Relaxed structures from a DFT study of Ti at the Σ3 (112)[1-10] symmetric tilt grain boundary in fcc Cu

They can include metastable forms and reference structures, such as a clean host or a free molecule. Learned potentials proposed many of the starting structures, and made any amorphous part.

A periodic cell (Cu231Ti), relaxed in r2SCAN with the first 20 atoms held:
232
Lattice="5.0567 6.1932 0 -5.0567 6.1932 0 0 0 42.5377" pbc="T T T"
Cu 0 0.061 0.922
Cu -1.264 4.151 0.874
Cu 1.264 4.15 0.874
Cu -2.528 6.254 0.922
Cu 0 6.254 0.922
Cu 2.528 6.254 0.922
Cu -1.264 10.344 0.874
Cu 1.264 10.344 0.874
Cu -2.529 3.63 40.982
Cu 0 3.63 40.982
Cu 2.529 3.63 40.982
Cu 0 9.823 40.982
Cu -3.793 5.758 41.424
Cu -1.264 5.758 41.424
Cu 1.264 5.758 41.424
Cu 3.793 5.758 41.424
Cu -1.264 1.926 42.401
Cu 1.264 1.926 42.401
Cu -1.264 8.119 42.401
Cu 1.264 8.119 42.401
Cu 0.002 2.33 2.023
Cu -2.527 8.523 2.023
Cu 0.001 8.523 2.023
Cu 2.529 8.523 2.023
Cu -3.791 6.583 2.957
Cu -1.263 6.582 2.957
Cu 1.266 6.583 2.957
Cu 3.794 6.583 2.957
Cu -2.526 4.498 3.233
Cu 0.003 4.498 3.233
Cu 2.531 4.498 3.232
Cu 0.003 10.691 3.232
Cu -1.262 2.538 4.206
Cu 1.267 2.539 4.207
Cu -1.262 8.732 4.207
Cu 1.266 8.732 4.207
Cu 0.001 0.491 5.028
Cu -2.528 6.685 5.028
Cu 0.002 6.685 5.028
Cu 2.53 6.685 5.029
Cu -1.264 4.62 5.548
Cu 1.265 4.621 5.55
Cu 1.264 10.814 5.55
Cu -1.264 10.814 5.551
Cu 0 2.587 6.391
Cu -2.528 8.781 6.393
Cu 0 8.781 6.393
Cu 2.529 8.781 6.392
Cu -3.794 6.711 7.153
Cu -1.265 6.711 7.151
Cu 1.263 6.712 7.154
Cu 3.791 6.711 7.153
Cu -2.531 4.651 7.793
Cu -0.003 4.651 7.793
Cu 2.526 4.652 7.796
Cu -0.002 10.844 7.796
Cu -1.267 2.598 8.576
Cu 1.26 2.599 8.576
Cu -1.267 8.792 8.577
Cu 1.262 8.792 8.577
Cu -0.004 0.533 9.314
Cu -2.532 6.726 9.313
Cu -0.005 6.725 9.313
Cu 2.525 6.726 9.315
Cu -3.797 4.667 10.006
Cu -1.269 4.665 10.001
Cu 1.258 4.666 10.005
Cu 3.787 4.666 10.006
Cu -0.006 2.607 10.763
Cu -2.535 8.8 10.761
Cu -0.004 8.8 10.761
Cu 2.523 8.8 10.764
Cu -3.798 6.739 11.491
Cu -1.27 6.737 11.491
Cu 1.258 6.739 11.491
Cu 3.786 6.739 11.493
Cu -2.533 4.676 12.196
Cu -0.011 4.676 12.196
Cu 2.519 4.676 12.198
Cu -0.006 10.869 12.198
Cu -1.272 8.809 12.949
Cu -1.272 2.616 12.957
Cu 1.255 2.617 12.956
Cu 1.258 8.811 12.956
Cu -0.007 0.555 13.675
Cu -2.537 6.749 13.673
Cu -0.009 6.749 13.673
Cu 2.518 6.749 13.675
Cu -3.793 4.687 14.378
Cu -1.274 4.687 14.388
Cu 1.245 4.686 14.377
Cu 3.783 4.684 14.377
Cu -0.014 2.624 15.162
Cu -2.539 8.816 15.151
Cu -0.009 8.817 15.151
Cu 2.522 8.818 15.161
Cu -3.8 6.765 15.856
Cu -1.275 6.76 15.854
Cu 1.25 6.765 15.856
Cu 3.782 6.759 15.857
Cu 2.502 4.693 16.531
Cu 0.003 10.886 16.532
Cu -2.54 4.693 16.568
Cu -0.012 4.694 16.569
Cu -1.276 2.648 17.397
Cu 1.248 2.633 17.374
Cu -1.277 8.818 17.363
Cu 1.256 8.826 17.374
Cu -0.01 0.596 18.022
Cu -2.544 6.764 18.027
Cu -0.01 6.765 18.027
Cu 2.514 6.79 18.022
Cu 3.779 4.714 18.641
Cu -3.832 4.695 18.734
Cu -1.277 4.712 18.741
Cu 1.277 4.696 18.734
Cu -2.557 8.838 19.643
Cu 0.001 8.839 19.642
Cu -0.011 2.693 19.687
Cu 2.513 8.886 19.687
Cu 3.78 6.776 20.144
Cu -3.82 6.724 20.158
Cu 1.266 6.724 20.157
Cu -1.278 6.753 20.174
Cu -1.278 4.387 21.13
Cu 1.206 4.385 21.136
Ti -1.277 10.571 21.087
Cu 1.296 10.577 21.135
Cu -1.278 2.165 22.112
Cu 1.284 2.173 22.093
Cu 1.217 8.366 22.095
Cu 0.002 0.085 22.237
Cu -2.548 6.23 22.216
Cu -0.008 6.231 22.216
Cu 2.5 6.277 22.237
Cu -1.279 8.302 22.236
Cu -2.536 3.952 23.308
Cu -0.021 3.951 23.309
Cu 2.5 3.965 23.327
Cu 0 10.158 23.328
Cu -3.8 5.891 24.261
Cu -1.279 5.895 24.251
Cu 1.243 5.89 24.26
Cu 3.778 5.895 24.255
Cu -0.01 1.79 24.504
Cu -2.551 7.98 24.53
Cu -0.005 7.979 24.531
Cu 2.51 7.983 24.502
Cu -1.279 3.741 25.497
Cu 1.24 3.747 25.515
Cu -1.278 9.933 25.503
Cu 1.261 9.94 25.515
Cu -2.539 5.791 26.327
Cu -0.017 5.791 26.327
Cu 2.516 5.789 26.326
Cu -0.015 11.983 26.325
Cu -1.276 1.662 26.833
Cu 1.25 1.661 26.84
Cu -1.276 7.856 26.845
Cu 1.255 7.854 26.84
Cu -2.535 3.695 27.693
Cu -0.018 3.695 27.693
Cu 2.515 3.694 27.688
Cu -0.01 9.887 27.688
Cu -3.803 5.768 28.449
Cu 1.252 5.768 28.449
Cu 3.782 5.764 28.449
Cu -1.275 5.766 28.451
Cu -0.01 1.634 29.087
Cu -2.538 7.827 29.091
Cu -0.01 7.827 29.091
Cu 2.52 7.827 29.086
Cu -1.273 3.688 29.88
Cu 1.254 3.689 29.87
Cu -1.274 9.881 29.872
Cu 1.255 9.882 29.87
Cu -2.536 5.757 30.612
Cu -0.009 5.757 30.612
Cu 2.52 5.757 30.609
Cu -0.008 11.95 30.609
Cu -1.271 1.624 31.3
Cu 1.256 1.625 31.3
Cu -1.271 7.817 31.303
Cu 1.258 7.818 31.3
Cu -2.537 3.685 32.061
Cu -0.005 3.685 32.061
Cu 2.521 3.685 32.058
Cu -0.006 9.878 32.058
Cu -3.799 5.749 32.787
Cu -1.27 5.748 32.789
Cu 1.258 5.749 32.787
Cu 3.787 5.748 32.787
Cu -0.005 1.619 33.495
Cu -2.534 7.812 33.494
Cu -0.004 7.812 33.494
Cu 2.524 7.812 33.495
Cu -1.269 3.68 34.251
Cu 1.26 3.68 34.252
Cu -1.269 9.873 34.25
Cu 1.259 9.874 34.252
Cu -2.532 5.742 34.969
Cu -0.004 5.742 34.969
Cu 2.524 5.742 34.968
Cu -0.004 11.936 34.968
Cu -1.267 1.615 35.68
Cu 1.261 1.615 35.68
Cu -1.267 7.808 35.678
Cu 1.261 7.808 35.679
Cu -2.531 3.676 36.455
Cu -0.003 3.676 36.455
Cu 2.527 3.676 36.455
Cu -0.003 9.87 36.456
Cu -3.794 5.734 37.146
Cu -1.266 5.734 37.146
Cu 1.262 5.734 37.145
Cu 3.791 5.734 37.145
Cu -0.001 1.611 37.854
Cu -2.529 7.804 37.853
Cu -0.001 7.804 37.852
Cu 2.528 7.805 37.854
Cu -1.265 3.67 38.68
Cu 1.264 3.67 38.68
Cu -1.265 9.863 38.681
Cu 1.264 9.863 38.68
Cu -2.528 5.722 39.307
Cu 0 5.722 39.307
Cu 2.529 5.722 39.306
Cu 0 11.915 39.307
Cu -1.263 1.607 40.014
Cu 1.266 1.607 40.013
Cu -1.263 7.8 40.013
Cu 1.265 7.801 40.013

A periodic cell (Cu231Ti), relaxed in r2SCAN with the first 20 atoms held:
232
Lattice="5.0567 6.1932 0 -5.0567 6.1932 0 0 0 42.5377" pbc="T T T"
Cu 0 0.061 0.922
Cu -1.264 4.151 0.874
Cu 1.264 4.15 0.874
Cu -2.528 6.254 0.922
Cu 0 6.254 0.922
Cu 2.528 6.254 0.922
Cu -1.264 10.344 0.874
Cu 1.264 10.344 0.874
Cu -2.529 3.63 40.982
Cu 0 3.63 40.982
Cu 2.529 3.63 40.982
Cu 0 9.823 40.982
Cu -3.793 5.758 41.424
Cu -1.264 5.758 41.424
Cu 1.264 5.758 41.424
Cu 3.793 5.758 41.424
Cu -1.264 1.926 42.401
Cu 1.264 1.926 42.401
Cu -1.264 8.119 42.401
Cu 1.264 8.119 42.401
Cu 0.001 2.329 2.023
Cu -2.527 8.522 2.024
Cu 0.001 8.523 2.024
Cu 2.53 8.523 2.023
Cu -3.791 6.582 2.957
Cu -1.262 6.582 2.957
Cu 1.266 6.582 2.957
Cu 3.794 6.582 2.958
Cu -2.525 4.497 3.233
Cu 0.003 4.497 3.233
Cu 2.532 4.497 3.233
Cu 0.002 10.69 3.233
Cu -1.262 2.537 4.207
Cu 1.266 2.537 4.207
Cu -1.262 8.731 4.209
Cu 1.267 8.73 4.207
Cu 0.002 0.489 5.029
Cu -2.527 6.683 5.028
Cu 0.001 6.683 5.028
Cu 2.529 6.683 5.029
Cu 1.265 4.619 5.549
Cu 1.264 10.811 5.55
Cu -1.264 4.619 5.551
Cu -1.264 10.812 5.552
Cu 0 2.586 6.393
Cu -2.529 8.778 6.394
Cu 0.001 8.779 6.394
Cu 2.529 8.779 6.393
Cu -3.793 6.709 7.154
Cu -1.265 6.709 7.154
Cu 1.263 6.709 7.154
Cu 3.792 6.709 7.154
Cu -2.533 4.649 7.794
Cu -0.001 4.649 7.794
Cu 2.525 4.649 7.796
Cu -0.003 10.843 7.796
Cu -1.267 2.597 8.579
Cu 1.261 2.596 8.578
Cu -1.267 8.789 8.576
Cu 1.262 8.789 8.578
Cu -0.004 0.53 9.316
Cu -2.532 6.723 9.316
Cu -0.004 6.723 9.316
Cu 2.525 6.723 9.316
Cu -3.799 4.664 10.007
Cu -1.269 4.663 9.998
Cu 1.259 4.663 10.007
Cu 3.787 4.662 10.006
Cu -0.006 2.604 10.766
Cu -2.534 8.799 10.764
Cu -0.006 8.799 10.763
Cu 2.523 8.798 10.766
Cu -3.799 6.736 11.494
Cu -1.271 6.737 11.494
Cu 1.258 6.736 11.494
Cu 3.786 6.734 11.493
Cu -2.532 4.674 12.192
Cu -0.012 4.674 12.192
Cu 2.521 4.675 12.201
Cu -0.007 10.868 12.201
Cu -1.272 2.608 12.96
Cu 1.255 2.614 12.957
Cu -1.272 8.809 12.955
Cu 1.257 8.807 12.957
Cu -0.01 0.554 13.681
Cu -2.538 6.748 13.675
Cu -0.008 6.747 13.675
Cu 2.521 6.748 13.681
Cu -3.795 4.686 14.371
Cu -1.274 4.674 14.375
Cu 1.247 4.686 14.371
Cu 3.783 4.683 14.384
Cu -0.007 2.624 15.168
Cu -2.539 8.815 15.154
Cu -0.01 8.815 15.153
Cu 2.514 8.817 15.168
Cu -1.275 6.746 15.846
Cu -3.799 6.763 15.86
Cu 1.248 6.763 15.861
Cu 3.782 6.767 15.866
Cu -0.006 10.892 16.55
Cu -2.532 4.69 16.554
Cu -0.02 4.69 16.555
Cu 2.512 4.699 16.55
Cu -1.277 2.634 17.39
Cu 1.278 2.646 17.387
Cu -1.276 8.797 17.367
Cu 1.226 8.838 17.387
Cu 0.003 0.605 18.027
Cu -2.533 6.766 18.035
Cu -0.019 6.767 18.035
Cu 2.502 6.797 18.027
Cu -3.753 4.674 18.719
Cu -1.275 4.676 18.735
Cu 1.203 4.675 18.721
Ti 3.782 4.688 18.816
Cu -0.004 2.659 19.702
Cu -2.544 8.797 19.749
Cu -0.005 8.798 19.748
Cu 2.512 8.852 19.701
Cu -3.83 6.676 20.16
Cu -1.274 6.689 20.168
Cu 1.28 6.677 20.16
Cu 3.782 6.79 20.201
Cu -1.275 4.329 21.132
Cu 1.283 4.328 21.125
Cu 1.224 10.52 21.125
Cu -1.275 10.509 21.243
Cu -1.278 2.126 22.195
Cu 1.251 2.104 22.155
Cu -2.549 6.185 22.193
Cu -0.004 6.185 22.193
Cu 2.52 6.202 22.215
Cu 5.042 6.202 22.215
Cu -1.277 8.277 22.189
Cu 1.252 8.296 22.155
Cu -2.548 3.94 23.303
Cu -0.007 3.941 23.303
Cu 2.502 3.924 23.341
Cu 0 10.117 23.341
Cu -3.805 5.879 24.243
Cu -1.277 5.882 24.231
Cu 1.25 5.878 24.244
Cu 3.779 5.875 24.25
Cu -0.014 1.772 24.522
Cu -2.543 7.959 24.54
Cu -0.013 7.959 24.54
Cu 2.514 7.964 24.523
Cu -1.278 3.738 25.489
Cu 1.243 3.733 25.508
Cu -1.278 9.927 25.507
Cu 1.258 9.926 25.508
Cu -2.54 5.789 26.314
Cu -0.015 5.79 26.314
Cu 2.513 5.787 26.319
Cu -0.011 11.98 26.319
Cu -1.276 1.66 26.843
Cu 1.251 1.658 26.849
Cu 1.253 7.851 26.85
Cu -1.276 7.853 26.856
Cu -2.536 3.697 27.687
Cu -0.016 3.697 27.687
Cu 2.514 3.696 27.688
Cu -0.011 9.889 27.688
Cu -3.802 5.768 28.446
Cu -1.275 5.77 28.444
Cu 1.252 5.768 28.446
Cu 3.781 5.769 28.445
Cu -0.01 1.636 29.091
Cu -2.539 7.829 29.093
Cu -0.008 7.83 29.093
Cu 2.519 7.829 29.091
Cu -1.274 3.691 29.874
Cu 1.254 3.69 29.871
Cu -1.274 9.884 29.87
Cu 1.256 9.884 29.871
Cu -2.536 5.758 30.608
Cu -0.009 5.758 30.608
Cu 2.52 5.758 30.608
Cu -0.008 11.951 30.608
Cu -1.271 1.626 31.301
Cu 1.257 1.625 31.302
Cu -1.271 7.819 31.3
Cu 1.258 7.819 31.302
Cu -2.536 3.686 32.058
Cu -0.007 3.686 32.058
Cu 2.521 3.686 32.057
Cu -0.007 9.879 32.057
Cu -3.799 5.749 32.787
Cu -1.271 5.75 32.787
Cu 1.258 5.749 32.787
Cu 3.786 5.75 32.786
Cu -0.005 1.62 33.495
Cu -2.533 7.813 33.494
Cu -0.006 7.813 33.494
Cu 2.523 7.813 33.495
Cu -1.269 9.875 34.25
Cu -1.269 3.681 34.251
Cu 1.26 3.681 34.251
Cu 1.259 9.874 34.251
Cu -2.532 5.743 34.968
Cu -0.004 5.744 34.968
Cu 2.524 5.743 34.968
Cu -0.004 11.937 34.968
Cu -1.267 1.616 35.68
Cu 1.262 1.615 35.679
Cu -1.267 7.809 35.679
Cu 1.261 7.809 35.679
Cu -2.531 3.677 36.455
Cu -0.003 3.677 36.455
Cu 2.526 3.677 36.455
Cu -0.003 9.87 36.455
Cu -3.795 5.734 37.145
Cu -1.266 5.735 37.145
Cu 1.262 5.734 37.145
Cu 3.791 5.734 37.145
Cu -0.001 1.612 37.853
Cu -2.529 7.805 37.853
Cu -0.001 7.805 37.853
Cu 2.527 7.805 37.853
Cu -1.265 3.67 38.68
Cu 1.264 3.67 38.68
Cu -1.265 9.864 38.681
Cu 1.264 9.864 38.68
Cu -2.529 5.722 39.307
Cu 0 5.722 39.306
Cu 2.528 5.722 39.306
Cu 0 11.915 39.306
Cu -1.263 1.607 40.013
Cu 1.265 1.607 40.013
Cu -1.263 7.8 40.013
Cu 1.265 7.801 40.013

A periodic cell (Cu231Ti), relaxed in r2SCAN with the first 20 atoms held:
232
Lattice="5.0567 6.1932 0 -5.0567 6.1932 0 0 0 42.5377" pbc="T T T"
Cu 0 0.061 0.922
Cu -1.264 4.151 0.874
Cu 1.264 4.15 0.874
Cu -2.528 6.254 0.922
Cu 0 6.254 0.922
Cu 2.528 6.254 0.922
Cu -1.264 10.344 0.874
Cu 1.264 10.344 0.874
Cu -2.529 3.63 40.982
Cu 0 3.63 40.982
Cu 2.529 3.63 40.982
Cu 0 9.823 40.982
Cu -3.793 5.758 41.424
Cu -1.264 5.758 41.424
Cu 1.264 5.758 41.424
Cu 3.793 5.758 41.424
Cu -1.264 1.926 42.401
Cu 1.264 1.926 42.401
Cu -1.264 8.119 42.401
Cu 1.264 8.119 42.401
Cu 0.001 2.332 2.022
Cu -2.527 8.526 2.022
Cu 0.001 8.526 2.022
Cu 2.53 8.526 2.021
Cu -3.79 6.59 2.958
Cu -1.263 6.59 2.958
Cu 1.266 6.59 2.959
Cu 3.794 6.59 2.958
Cu -2.526 4.506 3.228
Cu 0.003 4.506 3.226
Cu 2.531 4.505 3.226
Cu 0.002 10.699 3.225
Cu -1.262 2.552 4.204
Cu 1.266 2.552 4.205
Cu -1.262 8.745 4.205
Cu 1.266 8.745 4.204
Cu 0.002 0.51 5.027
Cu -2.527 6.704 5.03
Cu 0 6.703 5.028
Cu 2.529 6.703 5.029
Cu -1.263 4.639 5.543
Cu 1.265 4.639 5.544
Cu -1.264 10.833 5.544
Cu 1.264 10.832 5.543
Cu 0 2.61 6.39
Cu -2.528 8.804 6.39
Cu 0 8.803 6.389
Cu 2.529 8.803 6.389
Cu 1.261 6.736 7.15
Cu 3.794 6.735 7.15
Cu -3.794 6.736 7.153
Cu -1.265 6.737 7.153
Cu -2.531 4.677 7.786
Cu -0.003 4.677 7.79
Cu 2.526 4.678 7.792
Cu -0.003 10.87 7.79
Cu -1.267 2.627 8.573
Cu 1.262 2.628 8.575
Cu -1.267 8.821 8.575
Cu 1.262 8.82 8.574
Cu -0.004 0.562 9.313
Cu -2.532 6.755 9.312
Cu -0.004 6.756 9.313
Cu 2.525 6.755 9.302
Cu -3.798 4.698 10
Cu -1.27 4.698 9.999
Cu 1.259 4.697 10.003
Cu 3.787 4.697 10.003
Cu -0.004 2.642 10.761
Cu -2.534 8.833 10.762
Cu -0.006 8.835 10.761
Cu 2.523 8.836 10.758
Cu -3.8 6.774 11.489
Cu -1.27 6.775 11.489
Cu 1.265 6.774 11.479
Cu 3.779 6.774 11.479
Cu -2.536 4.715 12.192
Cu -0.005 4.713 12.196
Cu 2.521 4.708 12.199
Cu -0.01 10.906 12.196
Cu -1.273 2.656 12.949
Cu 1.257 8.85 12.949
Cu 1.258 2.657 12.961
Cu -1.273 8.85 12.962
Cu -0.023 0.598 13.65
Cu -2.537 6.788 13.665
Cu 0.005 6.791 13.65
Cu 2.52 6.778 13.667
Cu -3.804 4.727 14.377
Cu -1.273 4.726 14.376
Cu 1.251 4.729 14.394
Cu 3.785 4.729 14.394
Cu 2.518 8.843 15.136
Cu -0.021 2.676 15.157
Cu -2.539 8.869 15.171
Cu 0 8.869 15.157
Cu -3.821 6.814 15.818
Cu -1.257 6.814 15.817
Cu 1.26 6.804 15.856
Cu 3.776 6.804 15.857
Cu -2.54 4.701 16.547
Cu 2.516 4.738 16.576
Cu -0.03 4.76 16.57
Cu 0.006 10.953 16.569
Cu -1.288 2.66 17.385
Cu 1.219 2.702 17.375
Cu -1.242 8.896 17.375
Cu 1.264 8.852 17.383
Cu -0.042 0.614 18.046
Ti -2.539 6.808 18.033
Cu 0.019 6.808 18.045
Cu 2.517 6.8 18.043
Cu -1.255 4.681 18.755
Cu 1.261 4.712 18.753
Cu 3.772 4.713 18.754
Cu 1.232 10.873 18.754
Cu 0.003 2.658 19.721
Cu -2.539 8.881 19.734
Cu -0.025 8.85 19.72
Cu 2.518 8.869 19.711
Cu -3.824 6.717 20.209
Cu -1.254 6.717 20.209
Cu 1.263 6.733 20.182
Cu 3.772 6.733 20.183
Cu -1.273 4.376 21.145
Cu 1.25 10.57 21.145
Cu 1.251 4.388 21.153
Cu -1.273 10.581 21.153
Cu -1.275 2.149 22.123
Cu 1.254 2.15 22.136
Cu -1.279 8.343 22.136
Cu 1.25 8.343 22.122
Cu -2.54 6.234 22.235
Cu 2.516 6.238 22.239
Cu -0.024 0.047 22.258
Cu 0.001 6.24 22.257
Cu -2.541 3.95 23.305
Cu -0.015 3.951 23.307
Cu 2.516 3.95 23.311
Cu -0.011 10.145 23.307
Cu -3.805 5.874 24.267
Cu -1.278 5.874 24.267
Cu 1.258 5.874 24.28
Cu 3.772 5.874 24.28
Cu -0.014 1.772 24.496
Cu -2.543 7.963 24.5
Cu -0.014 7.965 24.497
Cu 2.514 7.969 24.49
Cu -1.279 3.716 25.494
Cu 1.249 3.716 25.496
Cu -1.277 9.909 25.496
Cu 1.25 9.91 25.495
Cu -2.542 5.757 26.332
Cu -0.015 5.758 26.332
Cu 2.515 5.757 26.346
Cu -0.012 11.952 26.332
Cu -1.277 1.633 26.827
Cu 1.252 1.632 26.829
Cu -1.277 7.825 26.829
Cu 1.252 7.826 26.826
Cu -2.541 3.662 27.682
Cu -0.014 3.663 27.685
Cu 2.516 3.662 27.682
Cu -0.011 9.856 27.684
Cu -3.803 5.737 28.451
Cu -1.277 5.737 28.451
Cu 1.25 5.737 28.454
Cu 3.784 5.736 28.453
Cu -0.01 1.606 29.082
Cu -2.538 7.8 29.085
Cu -0.009 7.799 29.082
Cu 2.519 7.799 29.082
Cu -1.275 3.661 29.87
Cu 1.255 3.661 29.869
Cu -1.274 9.854 29.869
Cu 1.256 9.854 29.87
Cu -2.537 5.732 30.61
Cu -0.01 5.731 30.611
Cu 2.52 5.731 30.608
Cu -0.007 11.924 30.611
Cu -1.272 1.601 31.297
Cu 1.256 1.601 31.298
Cu -1.271 7.794 31.298
Cu 1.257 7.794 31.297
Cu -2.536 3.662 32.058
Cu -0.007 3.662 32.056
Cu 2.521 3.663 32.056
Cu -0.007 9.856 32.056
Cu -3.798 5.728 32.787
Cu -1.271 5.728 32.787
Cu 1.258 5.728 32.785
Cu 3.786 5.728 32.785
Cu -0.005 1.6 33.493
Cu -2.534 7.793 33.492
Cu -0.005 7.794 33.493
Cu 2.523 7.794 33.493
Cu -1.269 3.663 34.25
Cu 1.26 3.663 34.249
Cu -1.269 9.856 34.249
Cu 1.259 9.856 34.25
Cu -2.532 5.727 34.968
Cu -0.004 5.727 34.967
Cu 2.524 5.727 34.967
Cu -0.004 11.92 34.967
Cu -1.267 1.601 35.678
Cu 1.261 1.601 35.678
Cu -1.268 7.794 35.678
Cu 1.261 7.794 35.678
Cu -2.531 3.664 36.453
Cu -0.003 3.664 36.454
Cu 2.526 3.665 36.454
Cu -0.003 9.857 36.454
Cu -3.795 5.723 37.145
Cu -1.266 5.724 37.145
Cu 1.262 5.724 37.145
Cu 3.791 5.724 37.144
Cu -0.001 1.602 37.853
Cu -2.529 7.796 37.853
Cu -0.001 7.795 37.853
Cu 2.527 7.796 37.853
Cu -1.265 3.664 38.679
Cu 1.263 3.664 38.679
Cu -1.265 9.857 38.679
Cu 1.264 9.857 38.679
Cu -2.528 5.717 39.307
Cu 0 5.716 39.307
Cu 2.528 5.717 39.307
Cu 0 11.91 39.307
Cu -1.263 1.604 40.013
Cu 1.266 1.604 40.013
Cu -1.263 7.797 40.013
Cu 1.265 7.798 40.013
